Relaxed structures from a DFT study of an adlayer of CH on Si-terminated NbSi2(10-12)

They can include metastable forms and reference structures, such as a clean host or a free molecule. Learned potentials proposed many of the starting structures, and made any amorphous part.

A slab (CHNb27Si60), relaxed in rev-vdW-DF2 with the first 45 atoms held:
89
Lattice="14.3393 0 0 -4.658 10.7008 0 0 0 22.5" pbc="T T F"
Si 10.837 1.617 6
Si 6.56 2.243 6.037
Si -0.275 5.184 6
Si 9.787 5.81 6.037
Si 2.952 8.751 6
Si -1.325 9.377 6.037
Si 13.782 0.504 6.487
Si 2.67 4.071 6.487
Si 5.897 7.638 6.487
Nb 8.364 0.541 6.881
Si 4.105 1.081 6.863
Nb 11.592 4.108 6.881
Si 7.332 4.648 6.863
Nb 0.479 7.674 6.881
Si 10.559 8.215 6.863
Nb 0.284 2.986 7.313
Nb 3.511 6.553 7.313
Nb 6.738 10.12 7.313
Nb 1.702 0.082 7.744
Nb 4.929 3.648 7.744
Nb 8.156 7.215 7.744
Si 9.119 3.031 7.763
Si -1.993 6.598 7.763
Si 1.234 10.165 7.763
Si 12.238 1.901 8.138
Si 1.126 5.468 8.138
Si 4.353 9.035 8.138
Si 6.803 2.023 8.588
Si 2.526 2.649 8.626
Si 10.03 5.59 8.588
Si 5.753 6.216 8.626
Si -1.082 9.157 8.588
Si 8.981 9.783 8.626
Si 9.748 0.911 9.076
Si -1.364 4.478 9.076
Si 1.863 8.045 9.076
Nb 4.331 0.947 9.47
Si 0.071 1.487 9.451
Nb 7.558 4.514 9.47
Si 3.298 5.054 9.451
Nb 10.785 8.081 9.47
Si 6.525 8.621 9.451
Nb 10.589 3.393 9.901
Nb -0.523 6.96 9.901
Nb 2.704 10.526 9.901
Nb 12.008 0.498 10.31
Si 5.087 3.424 10.323
Nb 0.892 4.061 10.311
Si 8.307 7.002 10.324
Nb 4.124 7.632 10.335
Si -2.799 10.555 10.323
Si 8.216 2.302 10.705
Si 11.455 5.869 10.71
Si 0.339 9.433 10.713
Si 2.709 2.416 11.248
Si 12.839 3.068 11.172
Si 1.71 6.627 11.172
Si 4.941 10.173 11.231
Si 5.942 5.99 11.268
Si 9.172 9.558 11.25
Si 5.704 1.328 11.72
Si 8.948 4.87 11.685
Si -2.178 8.464 11.711
Nb 0.291 1.372 12.05
Nb 3.515 4.933 12.023
Nb 6.763 8.494 12.043
Si 10.445 1.951 12.167
Si -0.667 5.471 12.206
Si 2.548 9.069 12.195
Nb 3.355 0.202 12.411
Nb 6.583 3.766 12.416
Nb 9.822 7.328 12.406
Si 12.188 0.31 12.944
Nb 7.98 0.905 12.854
Si 1.142 3.808 12.946
Nb 11.189 4.468 12.868
Nb 0.08 8.019 12.866
Si 4.154 7.323 12.992
Si 4.178 2.634 13.2
Si 7.489 6.192 13.181
Si -3.704 9.761 13.208
Si 12.851 2.674 13.581
Si 8.917 3.308 13.619
Si 1.723 6.178 13.578
Si -2.191 6.876 13.611
Si 1.039 10.447 13.62
Si 5.234 10.023 13.71
C 5.451 8.181 13.969
H 5.798 7.775 14.926

A slab (CHNb27Si60), relaxed in rev-vdW-DF2 with the first 45 atoms held:
89
Lattice="14.3393 0 0 -4.658 10.7008 0 0 0 22.5" pbc="T T F"
Si 10.837 1.617 6
Si 6.56 2.243 6.037
Si -0.275 5.184 6
Si 9.787 5.81 6.037
Si 2.952 8.751 6
Si -1.325 9.377 6.037
Si 13.782 0.504 6.487
Si 2.67 4.071 6.487
Si 5.897 7.638 6.487
Nb 8.364 0.541 6.881
Si 4.105 1.081 6.863
Nb 11.592 4.108 6.881
Si 7.332 4.648 6.863
Nb 0.479 7.674 6.881
Si 10.559 8.215 6.863
Nb 0.284 2.986 7.313
Nb 3.511 6.553 7.313
Nb 6.738 10.12 7.313
Nb 1.702 0.082 7.744
Nb 4.929 3.648 7.744
Nb 8.156 7.215 7.744
Si 9.119 3.031 7.763
Si -1.993 6.598 7.763
Si 1.234 10.165 7.763
Si 12.238 1.901 8.138
Si 1.126 5.468 8.138
Si 4.353 9.035 8.138
Si 6.803 2.023 8.588
Si 2.526 2.649 8.626
Si 10.03 5.59 8.588
Si 5.753 6.216 8.626
Si -1.082 9.157 8.588
Si 8.981 9.783 8.626
Si 9.748 0.911 9.076
Si -1.364 4.478 9.076
Si 1.863 8.045 9.076
Nb 4.331 0.947 9.47
Si 0.071 1.487 9.451
Nb 7.558 4.514 9.47
Si 3.298 5.054 9.451
Nb 10.785 8.081 9.47
Si 6.525 8.621 9.451
Nb 10.589 3.393 9.901
Nb -0.523 6.96 9.901
Nb 2.704 10.526 9.901
Nb 12.01 0.488 10.307
Si 5.083 3.425 10.323
Nb 0.897 4.059 10.309
Si 8.314 6.992 10.343
Nb 4.116 7.619 10.293
Si -2.798 10.556 10.324
Si 8.223 2.301 10.706
Si 11.457 5.853 10.702
Si 0.334 9.437 10.71
Si 2.726 2.427 11.247
Si 12.835 3.059 11.173
Si 1.725 6.632 11.178
Si 9.215 9.572 11.219
Si 4.96 10.171 11.162
Si 5.977 6.012 11.264
Si 5.712 1.316 11.703
Si 8.928 4.901 11.699
Si -2.176 8.446 11.713
Nb 0.311 1.382 12.042
Nb 3.54 4.951 12.04
Nb 6.787 8.489 12.091
Si 10.465 1.904 12.206
Si -0.654 5.47 12.214
Si 2.58 9.032 12.211
Nb 3.359 0.199 12.405
Nb 6.591 3.747 12.414
Nb 9.783 7.353 12.468
Si 12.237 0.283 12.937
Nb 7.976 0.884 12.856
Si 1.152 3.797 12.947
Nb 11.193 4.464 12.859
Si 4.368 7.377 12.916
Nb 0.083 8.021 12.862
Si 4.195 2.623 13.199
Si -3.65 9.78 13.211
Si 7.313 6.004 13.397
Si 12.839 2.646 13.577
Si 8.941 3.27 13.611
Si 1.7 6.172 13.573
Si -2.19 6.862 13.616
Si 4.982 9.779 13.578
Si 1.042 10.426 13.601
C 8.039 7.628 13.766
H 8.059 8.055 14.774

A slab (C3H3Nb27Si60), relaxed in rev-vdW-DF2 with the first 45 atoms held:
93
Lattice="14.3393 0 0 -4.658 10.7008 0 0 0 22.5" pbc="T T F"
Si 10.837 1.617 6
Si 6.56 2.243 6.037
Si -0.275 5.184 6
Si 9.787 5.81 6.037
Si 2.952 8.751 6
Si -1.325 9.377 6.037
Si 13.782 0.504 6.487
Si 2.67 4.071 6.487
Si 5.897 7.638 6.487
Nb 8.364 0.541 6.881
Si 4.105 1.081 6.863
Nb 11.592 4.108 6.881
Si 7.332 4.648 6.863
Nb 0.479 7.674 6.881
Si 10.559 8.215 6.863
Nb 0.284 2.986 7.313
Nb 3.511 6.553 7.313
Nb 6.738 10.12 7.313
Nb 1.702 0.082 7.744
Nb 4.929 3.648 7.744
Nb 8.156 7.215 7.744
Si 9.119 3.031 7.763
Si -1.993 6.598 7.763
Si 1.234 10.165 7.763
Si 12.238 1.901 8.138
Si 1.126 5.468 8.138
Si 4.353 9.035 8.138
Si 6.803 2.023 8.588
Si 2.526 2.649 8.626
Si 10.03 5.59 8.588
Si 5.753 6.216 8.626
Si -1.082 9.157 8.588
Si 8.981 9.783 8.626
Si 9.748 0.911 9.076
Si -1.364 4.478 9.076
Si 1.863 8.045 9.076
Nb 4.331 0.947 9.47
Si 0.071 1.487 9.451
Nb 7.558 4.514 9.47
Si 3.298 5.054 9.451
Nb 10.785 8.081 9.47
Si 6.525 8.621 9.451
Nb 10.589 3.393 9.901
Nb -0.523 6.96 9.901
Nb 2.704 10.526 9.901
Nb 11.994 0.495 10.319
Si 5.079 3.431 10.325
Nb 0.882 4.061 10.319
Si 8.306 6.998 10.325
Nb 4.109 7.628 10.319
Si -2.806 10.565 10.325
Si 8.21 2.294 10.705
Si 11.437 5.861 10.705
Si 0.325 9.428 10.705
Si 2.746 2.449 11.228
Si 12.833 3.051 11.194
Si 5.973 6.015 11.228
Si 1.721 6.618 11.193
Si 9.2 9.582 11.228
Si 4.948 10.185 11.193
Si 5.688 1.336 11.719
Si 8.915 4.903 11.719
Si -2.197 8.47 11.719
Nb 0.32 1.408 12.057
Si 10.373 1.924 12.124
Nb 3.547 4.974 12.057
Si -0.74 5.491 12.124
Nb 6.775 8.541 12.057
Si 2.488 9.058 12.124
Nb 3.362 0.202 12.404
Nb 6.589 3.769 12.404
Nb 9.816 7.336 12.404
Si 12.358 0.573 12.936
Nb 7.94 0.886 12.869
Si 1.247 4.14 12.936
Nb 11.167 4.453 12.869
Si 4.474 7.706 12.936
Nb 0.055 8.02 12.869
Si 4.182 2.634 13.221
Si 7.409 6.2 13.221
Si -3.703 9.768 13.221
Si 8.898 3.288 13.623
Si -2.214 6.855 13.623
Si 1.013 10.421 13.622
Si 12.997 2.867 13.712
Si 1.885 6.434 13.712
Si 5.112 10.001 13.712
C 0.495 2.807 13.913
C 3.722 6.374 13.913
C 6.949 9.941 13.912
H 0.924 2.512 14.877
H 4.151 6.078 14.878
H 7.378 9.645 14.877

A slab (C3H3Nb27Si60), relaxed in rev-vdW-DF2 with the first 45 atoms held:
93
Lattice="14.3393 0 0 -4.658 10.7008 0 0 0 22.5" pbc="T T F"
Si 10.837 1.617 6
Si 6.56 2.243 6.037
Si -0.275 5.184 6
Si 9.787 5.81 6.037
Si 2.952 8.751 6
Si -1.325 9.377 6.037
Si 13.782 0.504 6.487
Si 2.67 4.071 6.487
Si 5.897 7.638 6.487
Nb 8.364 0.541 6.881
Si 4.105 1.081 6.863
Nb 11.592 4.108 6.881
Si 7.332 4.648 6.863
Nb 0.479 7.674 6.881
Si 10.559 8.215 6.863
Nb 0.284 2.986 7.313
Nb 3.511 6.553 7.313
Nb 6.738 10.12 7.313
Nb 1.702 0.082 7.744
Nb 4.929 3.648 7.744
Nb 8.156 7.215 7.744
Si 9.119 3.031 7.763
Si -1.993 6.598 7.763
Si 1.234 10.165 7.763
Si 12.238 1.901 8.138
Si 1.126 5.468 8.138
Si 4.353 9.035 8.138
Si 6.803 2.023 8.588
Si 2.526 2.649 8.626
Si 10.03 5.59 8.588
Si 5.753 6.216 8.626
Si -1.082 9.157 8.588
Si 8.981 9.783 8.626
Si 9.748 0.911 9.076
Si -1.364 4.478 9.076
Si 1.863 8.045 9.076
Nb 4.331 0.947 9.47
Si 0.071 1.487 9.451
Nb 7.558 4.514 9.47
Si 3.298 5.054 9.451
Nb 10.785 8.081 9.47
Si 6.525 8.621 9.451
Nb 10.589 3.393 9.901
Nb -0.523 6.96 9.901
Nb 2.704 10.526 9.901
Nb 12.005 0.497 10.304
Si 5.075 3.433 10.334
Nb 0.881 4.056 10.321
Si 8.309 6.99 10.335
Nb 4.112 7.624 10.316
Si -2.797 10.566 10.327
Si 8.215 2.292 10.702
Si 11.447 5.849 10.694
Si 0.33 9.428 10.708
Si 4.964 10.166 11.14
Si 2.729 2.436 11.234
Si 12.82 3.041 11.201
Si 5.992 6.019 11.245
Si 1.723 6.62 11.2
Si 9.223 9.585 11.197
Si 5.696 1.322 11.717
Si 8.916 4.904 11.701
Si -2.192 8.447 11.713
Nb 0.293 1.387 12.056
Si 10.392 1.916 12.134
Nb 3.538 4.976 12.063
Si -0.751 5.489 12.127
Nb 6.816 8.51 12.067
Si 2.529 9.07 12.158
Nb 3.366 0.194 12.406
Nb 6.604 3.737 12.419
Nb 9.766 7.364 12.459
Nb 7.965 0.883 12.854
Nb 11.165 4.467 12.855
Si 4.497 7.719 12.94
Nb 0.057 8.02 12.869
Si 12.222 0.454 12.951
Si 1.204 4.114 12.956
Si 4.185 2.63 13.209
Si -3.667 9.78 13.206
Si 7.341 6.021 13.388
Si 8.936 3.262 13.627
Si -2.216 6.87 13.634
Si 5.317 10.149 13.58
Si 1.033 10.422 13.624
Si 12.895 2.758 13.718
Si 1.894 6.429 13.713
C 8.041 7.661 13.774
C 0.415 2.765 13.905
C 3.741 6.375 13.91
H 8.032 8.073 14.79
H 0.848 2.452 14.862
H 4.163 6.059 14.871

A slab (C6H6Nb27Si60), relaxed in rev-vdW-DF2 with the first 45 atoms held:
99
Lattice="14.3393 0 0 -4.658 10.7008 0 0 0 22.5" pbc="T T F"
Si 10.837 1.617 6
Si 6.56 2.243 6.037
Si -0.275 5.184 6
Si 9.787 5.81 6.037
Si 2.952 8.751 6
Si -1.325 9.377 6.037
Si 13.782 0.504 6.487
Si 2.67 4.071 6.487
Si 5.897 7.638 6.487
Nb 8.364 0.541 6.881
Si 4.105 1.081 6.863
Nb 11.592 4.108 6.881
Si 7.332 4.648 6.863
Nb 0.479 7.674 6.881
Si 10.559 8.215 6.863
Nb 0.284 2.986 7.313
Nb 3.511 6.553 7.313
Nb 6.738 10.12 7.313
Nb 1.702 0.082 7.744
Nb 4.929 3.648 7.744
Nb 8.156 7.215 7.744
Si 9.119 3.031 7.763
Si -1.993 6.598 7.763
Si 1.234 10.165 7.763
Si 12.238 1.901 8.138
Si 1.126 5.468 8.138
Si 4.353 9.035 8.138
Si 6.803 2.023 8.588
Si 2.526 2.649 8.626
Si 10.03 5.59 8.588
Si 5.753 6.216 8.626
Si -1.082 9.157 8.588
Si 8.981 9.783 8.626
Si 9.748 0.911 9.076
Si -1.364 4.478 9.076
Si 1.863 8.045 9.076
Nb 4.331 0.947 9.47
Si 0.071 1.487 9.451
Nb 7.558 4.514 9.47
Si 3.298 5.054 9.451
Nb 10.785 8.081 9.47
Si 6.525 8.621 9.451
Nb 10.589 3.393 9.901
Nb -0.523 6.96 9.901
Nb 2.704 10.526 9.901
Nb 11.989 0.492 10.319
Si 5.062 3.436 10.305
Nb 0.88 4.064 10.329
Si 8.316 6.996 10.327
Nb 4.114 7.622 10.318
Si -2.817 10.561 10.313
Si 8.22 2.281 10.711
Si 11.43 5.868 10.74
Si 0.337 9.426 10.706
Si 12.848 3.056 11.192
Si 1.731 6.633 11.197
Si 9.208 9.592 11.213
Si 4.966 10.177 11.199
Si 2.775 2.451 11.27
Si 6 6.02 11.269
Si 5.7 1.319 11.678
Si 8.932 4.859 11.674
Si -2.184 8.462 11.699
Nb 0.327 1.413 12.039
Si 10.378 1.916 12.13
Nb 3.539 4.966 12.057
Si -0.772 5.509 12.118
Nb 6.79 8.516 12.056
Si 2.502 9.064 12.128
Nb 3.358 0.187 12.447
Nb 6.598 3.748 12.39
Nb 9.843 7.344 12.463
Si 12.362 0.518 12.918
Nb 7.968 0.896 12.87
Si 1.229 4.114 12.936
Nb 11.171 4.46 12.922
Si 4.461 7.695 12.93
Nb 0.081 8.068 12.873
Si -3.739 9.815 13.222
Si 4.253 2.713 13.328
Si 7.512 6.239 13.325
Si 12.978 2.778 13.714
Si 1.885 6.422 13.709
Si 5.115 9.99 13.733
Si 8.73 3.468 13.802
Si -2.066 7.035 13.827
Si 0.917 10.65 13.796
C 0.477 2.781 13.919
C 3.717 6.366 13.922
C 6.951 9.908 13.925
C 10.691 6.149 14.161
C 4.13 1.172 14.315
C 7.374 4.718 14.336
H 0.905 2.483 14.882
H 4.141 6.076 14.89
H 7.374 9.635 14.898
H 10.249 6.17 15.167
H 3.673 1.047 15.303
H 6.867 4.626 15.303

A slab (C6H6Nb27Si60), relaxed in rev-vdW-DF2 with the first 45 atoms held:
99
Lattice="14.3393 0 0 -4.658 10.7008 0 0 0 22.5" pbc="T T F"
Si 10.837 1.617 6
Si 6.56 2.243 6.037
Si -0.275 5.184 6
Si 9.787 5.81 6.037
Si 2.952 8.751 6
Si -1.325 9.377 6.037
Si 13.782 0.504 6.487
Si 2.67 4.071 6.487
Si 5.897 7.638 6.487
Nb 8.364 0.541 6.881
Si 4.105 1.081 6.863
Nb 11.592 4.108 6.881
Si 7.332 4.648 6.863
Nb 0.479 7.674 6.881
Si 10.559 8.215 6.863
Nb 0.284 2.986 7.313
Nb 3.511 6.553 7.313
Nb 6.738 10.12 7.313
Nb 1.702 0.082 7.744
Nb 4.929 3.648 7.744
Nb 8.156 7.215 7.744
Si 9.119 3.031 7.763
Si -1.993 6.598 7.763
Si 1.234 10.165 7.763
Si 12.238 1.901 8.138
Si 1.126 5.468 8.138
Si 4.353 9.035 8.138
Si 6.803 2.023 8.588
Si 2.526 2.649 8.626
Si 10.03 5.59 8.588
Si 5.753 6.216 8.626
Si -1.082 9.157 8.588
Si 8.981 9.783 8.626
Si 9.748 0.911 9.076
Si -1.364 4.478 9.076
Si 1.863 8.045 9.076
Nb 4.331 0.947 9.47
Si 0.071 1.487 9.451
Nb 7.558 4.514 9.47
Si 3.298 5.054 9.451
Nb 10.785 8.081 9.47
Si 6.525 8.621 9.451
Nb 10.589 3.393 9.901
Nb -0.523 6.96 9.901
Nb 2.704 10.526 9.901
Nb 11.996 0.489 10.332
Si 5.056 3.428 10.296
Nb 0.883 4.068 10.321
Si 8.305 7.021 10.322
Nb 4.114 7.623 10.321
Si -2.791 10.564 10.342
Si 8.204 2.285 10.703
Si 11.438 5.853 10.704
Si 0.352 9.41 10.701
Si 2.782 2.462 11.208
Si 12.866 3.03 11.194
Si 5.997 6.036 11.238
Si 1.721 6.625 11.187
Si 9.239 9.596 11.25
Si 4.952 10.19 11.21
Si 5.719 1.331 11.707
Si 8.924 4.898 11.671
Si -2.163 8.454 11.684
Si 10.387 1.859 12.004
Nb 3.55 4.979 12.04
Nb 0.389 1.383 12.132
Si -0.761 5.479 12.086
Nb 6.778 8.531 12.051
Si 2.5 9.075 12.142
Nb 6.549 3.775 12.341
Nb 9.849 7.303 12.383
Nb 3.349 0.221 12.457
Si 12.41 0.489 12.917
Nb 7.995 0.945 12.908
Si 1.255 4.18 12.923
Nb 11.173 4.398 12.854
Si 4.479 7.674 12.926
Nb 0.075 8.021 12.872
Si 4.244 2.654 13.226
Si 7.492 6.289 13.292
Si -3.766 9.508 13.394
Si -2.179 6.798 13.632
Si 1.053 10.455 13.64
Si 13.038 2.826 13.701
Si 8.563 3.624 13.744
Si 1.907 6.436 13.713
Si 5.104 9.911 13.709
C 1.653 0.393 13.79
C 9.926 2.418 13.767
C 0.502 2.903 13.949
C 3.741 6.347 13.916
C 6.939 9.933 13.944
C 7.387 4.846 14.437
H 10.427 1.973 14.627
H 1.699 0.77 14.815
H 0.927 2.668 14.93
H 4.165 6.053 14.883
H 7.365 9.639 14.911
H 6.853 4.78 15.389

A slab (C6H6Nb27Si60), relaxed in rev-vdW-DF2 with the first 45 atoms held:
99
Lattice="14.3393 0 0 -4.658 10.7008 0 0 0 22.5" pbc="T T F"
Si 10.837 1.617 6
Si 6.56 2.243 6.037
Si -0.275 5.184 6
Si 9.787 5.81 6.037
Si 2.952 8.751 6
Si -1.325 9.377 6.037
Si 13.782 0.504 6.487
Si 2.67 4.071 6.487
Si 5.897 7.638 6.487
Nb 8.364 0.541 6.881
Si 4.105 1.081 6.863
Nb 11.592 4.108 6.881
Si 7.332 4.648 6.863
Nb 0.479 7.674 6.881
Si 10.559 8.215 6.863
Nb 0.284 2.986 7.313
Nb 3.511 6.553 7.313
Nb 6.738 10.12 7.313
Nb 1.702 0.082 7.744
Nb 4.929 3.648 7.744
Nb 8.156 7.215 7.744
Si 9.119 3.031 7.763
Si -1.993 6.598 7.763
Si 1.234 10.165 7.763
Si 12.238 1.901 8.138
Si 1.126 5.468 8.138
Si 4.353 9.035 8.138
Si 6.803 2.023 8.588
Si 2.526 2.649 8.626
Si 10.03 5.59 8.588
Si 5.753 6.216 8.626
Si -1.082 9.157 8.588
Si 8.981 9.783 8.626
Si 9.748 0.911 9.076
Si -1.364 4.478 9.076
Si 1.863 8.045 9.076
Nb 4.331 0.947 9.47
Si 0.071 1.487 9.451
Nb 7.558 4.514 9.47
Si 3.298 5.054 9.451
Nb 10.785 8.081 9.47
Si 6.525 8.621 9.451
Nb 10.589 3.393 9.901
Nb -0.523 6.96 9.901
Nb 2.704 10.526 9.901
Nb 11.989 0.498 10.327
Si 5.088 3.426 10.33
Nb 0.882 4.061 10.328
Si 8.329 6.989 10.326
Nb 4.108 7.622 10.32
Si -2.818 10.563 10.309
Si 8.197 2.29 10.736
Si 11.433 5.879 10.74
Si 0.331 9.421 10.709
Si 12.849 3.06 11.183
Si 5.97 6.008 11.207
Si 1.739 6.614 11.194
Si 9.214 9.591 11.213
Si 4.967 10.172 11.187
Si 2.779 2.448 11.274
Si 5.691 1.287 11.668
Si 8.916 4.866 11.693
Si -2.193 8.46 11.701
Nb 0.32 1.409 12.039
Nb 6.795 8.532 12.046
Si 10.341 1.91 12.107
Nb 3.551 4.942 12.06
Si -0.768 5.519 12.117
Si 2.505 9.052 12.126
Nb 3.338 0.175 12.439
Nb 6.615 3.758 12.479
Nb 9.831 7.341 12.484
Si 12.359 0.519 12.933
Nb 7.938 0.863 12.91
Si 1.221 4.115 12.933
Nb 11.159 4.467 12.909
Si 4.485 7.648 12.921
Nb 0.092 8.053 12.87
Si 7.381 6.242 13.204
Si -3.75 9.814 13.239
Si 4.299 2.672 13.35
Si 12.975 2.776 13.69
Si 1.902 6.408 13.703
Si 5.094 9.904 13.712
Si 9.021 3.316 13.786
Si -2.05 7.039 13.826
Si 0.867 10.595 13.792
C 0.47 2.786 13.92
C 3.733 6.337 13.925
C 6.935 9.899 13.916
C 7.383 2.533 14.163
C 10.703 6.184 14.172
C 4.157 1.135 14.34
H 0.893 2.491 14.887
H 4.149 6.066 14.901
H 7.353 9.607 14.885
H 6.987 2.542 15.187
H 10.295 6.186 15.19
H 3.663 1.02 15.31

A slab (C6H6Nb27Si60), relaxed in rev-vdW-DF2 with the first 45 atoms held:
99
Lattice="14.3393 0 0 -4.658 10.7008 0 0 0 22.5" pbc="T T F"
Si 10.837 1.617 6
Si 6.56 2.243 6.037
Si -0.275 5.184 6
Si 9.787 5.81 6.037
Si 2.952 8.751 6
Si -1.325 9.377 6.037
Si 13.782 0.504 6.487
Si 2.67 4.071 6.487
Si 5.897 7.638 6.487
Nb 8.364 0.541 6.881
Si 4.105 1.081 6.863
Nb 11.592 4.108 6.881
Si 7.332 4.648 6.863
Nb 0.479 7.674 6.881
Si 10.559 8.215 6.863
Nb 0.284 2.986 7.313
Nb 3.511 6.553 7.313
Nb 6.738 10.12 7.313
Nb 1.702 0.082 7.744
Nb 4.929 3.648 7.744
Nb 8.156 7.215 7.744
Si 9.119 3.031 7.763
Si -1.993 6.598 7.763
Si 1.234 10.165 7.763
Si 12.238 1.901 8.138
Si 1.126 5.468 8.138
Si 4.353 9.035 8.138
Si 6.803 2.023 8.588
Si 2.526 2.649 8.626
Si 10.03 5.59 8.588
Si 5.753 6.216 8.626
Si -1.082 9.157 8.588
Si 8.981 9.783 8.626
Si 9.748 0.911 9.076
Si -1.364 4.478 9.076
Si 1.863 8.045 9.076
Nb 4.331 0.947 9.47
Si 0.071 1.487 9.451
Nb 7.558 4.514 9.47
Si 3.298 5.054 9.451
Nb 10.785 8.081 9.47
Si 6.525 8.621 9.451
Nb 10.589 3.393 9.901
Nb -0.523 6.96 9.901
Nb 2.704 10.526 9.901
Nb 11.997 0.492 10.349
Si 5.052 3.43 10.298
Nb 0.875 4.073 10.325
Si 8.32 7.015 10.323
Nb 4.113 7.624 10.326
Si -2.796 10.558 10.324
Si 8.206 2.285 10.705
Si 11.432 5.867 10.748
Si 0.337 9.435 10.711
Si 2.752 2.453 11.224
Si 12.861 3.057 11.197
Si 1.721 6.632 11.194
Si 9.234 9.585 11.215
Si 4.956 10.181 11.213
Si 5.999 6.031 11.251
Si 5.719 1.337 11.699
Si 8.922 4.894 11.663
Si -2.18 8.457 11.714
Nb 0.353 1.403 12.042
Si 10.378 1.83 11.99
Nb 3.538 4.976 12.044
Si -0.773 5.505 12.12
Nb 6.788 8.518 12.054
Si 2.503 9.078 12.145
Nb 3.38 0.205 12.399
Nb 6.545 3.762 12.357
Nb 9.848 7.338 12.457
Si 12.464 0.433 12.946
Nb 8.004 0.936 12.903
Si 1.245 4.125 12.926
Nb 11.151 4.398 12.924
Si 4.469 7.67 12.933
Nb 0.08 8.041 12.88
Si 4.192 2.633 13.222
Si -3.707 9.802 13.238
Si 7.507 6.278 13.322
Si 1.051 10.475 13.624
Si 13.047 2.745 13.727
Si 8.576 3.612 13.747
Si 1.895 6.404 13.704
Si 5.111 9.896 13.72
C 9.926 2.377 13.752
Si -2.075 6.983 13.803
C 0.537 2.777 13.914
C 3.731 6.337 13.918
C 6.942 9.904 13.963
C 10.674 6.121 14.138
C 7.36 4.807 14.427
H 10.44 1.94 14.609
H 0.985 2.496 14.873
H 4.156 6.043 14.884
H 7.364 9.592 14.926
H 10.262 6.075 15.156
H 6.81 4.727 15.367

A slab (C9H9Nb27Si60), relaxed in rev-vdW-DF2 with the first 45 atoms held:
105
Lattice="14.3393 0 0 -4.658 10.7008 0 0 0 22.5" pbc="T T F"
Si 10.837 1.617 6
Si 6.56 2.243 6.037
Si -0.275 5.184 6
Si 9.787 5.81 6.037
Si 2.952 8.751 6
Si -1.325 9.377 6.037
Si 13.782 0.504 6.487
Si 2.67 4.071 6.487
Si 5.897 7.638 6.487
Nb 8.364 0.541 6.881
Si 4.105 1.081 6.863
Nb 11.592 4.108 6.881
Si 7.332 4.648 6.863
Nb 0.479 7.674 6.881
Si 10.559 8.215 6.863
Nb 0.284 2.986 7.313
Nb 3.511 6.553 7.313
Nb 6.738 10.12 7.313
Nb 1.702 0.082 7.744
Nb 4.929 3.648 7.744
Nb 8.156 7.215 7.744
Si 9.119 3.031 7.763
Si -1.993 6.598 7.763
Si 1.234 10.165 7.763
Si 12.238 1.901 8.138
Si 1.126 5.468 8.138
Si 4.353 9.035 8.138
Si 6.803 2.023 8.588
Si 2.526 2.649 8.626
Si 10.03 5.59 8.588
Si 5.753 6.216 8.626
Si -1.082 9.157 8.588
Si 8.981 9.783 8.626
Si 9.748 0.911 9.076
Si -1.364 4.478 9.076
Si 1.863 8.045 9.076
Nb 4.331 0.947 9.47
Si 0.071 1.487 9.451
Nb 7.558 4.514 9.47
Si 3.298 5.054 9.451
Nb 10.785 8.081 9.47
Si 6.525 8.621 9.451
Nb 10.589 3.393 9.901
Nb -0.523 6.96 9.901
Nb 2.704 10.526 9.901
Nb 11.991 0.496 10.336
Si 5.06 3.437 10.319
Nb 0.878 4.074 10.312
Si 8.302 7.021 10.319
Nb 4.108 7.619 10.339
Si -2.784 10.553 10.337
Si 8.209 2.299 10.717
Si 11.429 5.865 10.713
Si 0.357 9.412 10.739
Si 2.786 2.447 11.181
Si 12.888 3.009 11.169
Si 1.741 6.6 11.173
Si 9.236 9.603 11.215
Si 4.953 10.173 11.202
Si 6.017 6.022 11.257
Si 5.743 1.301 11.548
Si 8.918 4.896 11.621
Si -2.202 8.43 11.692
Si 10.368 1.853 12.011
Nb 0.406 1.378 12.126
Nb 3.561 4.939 12.07
Si -0.805 5.495 12.083
Nb 6.771 8.513 12.059
Si 2.481 9.146 12.177
Nb 9.838 7.314 12.432
Nb 3.329 0.206 12.482
Nb 6.561 3.717 12.46
Si 12.426 0.454 12.927
Nb 7.966 1.006 12.916
Si 1.207 4.175 12.911
Nb 11.158 4.412 12.867
Si 4.463 7.65 12.934
Nb 0.025 8.049 12.927
Si 7.495 6.335 13.334
Si 4.384 2.633 13.352
Si -3.911 9.592 13.416
Si 12.995 2.753 13.703
Si 1.888 6.404 13.702
Si 5.067 9.905 13.707
Si 5.698 0.338 13.809
C 1.679 0.402 13.809
C 9.865 2.38 13.772
Si 8.752 3.829 13.776
Si -2.116 6.84 13.801
C 0.465 2.89 13.936
C 3.718 6.328 13.933
C 6.908 9.919 13.939
C 10.553 6.05 14.143
C 6.139 2.181 14.179
C -0.148 9.768 14.229
C 7.386 4.852 14.42
H 10.393 1.948 14.626
H 1.682 0.757 14.845
H 0.889 2.667 14.921
H 4.123 6.057 14.914
H 7.314 9.615 14.912
H 6.351 2.487 15.215
H 10.193 6.12 15.178
H -0.659 9.75 15.2
H 6.854 4.74 15.368
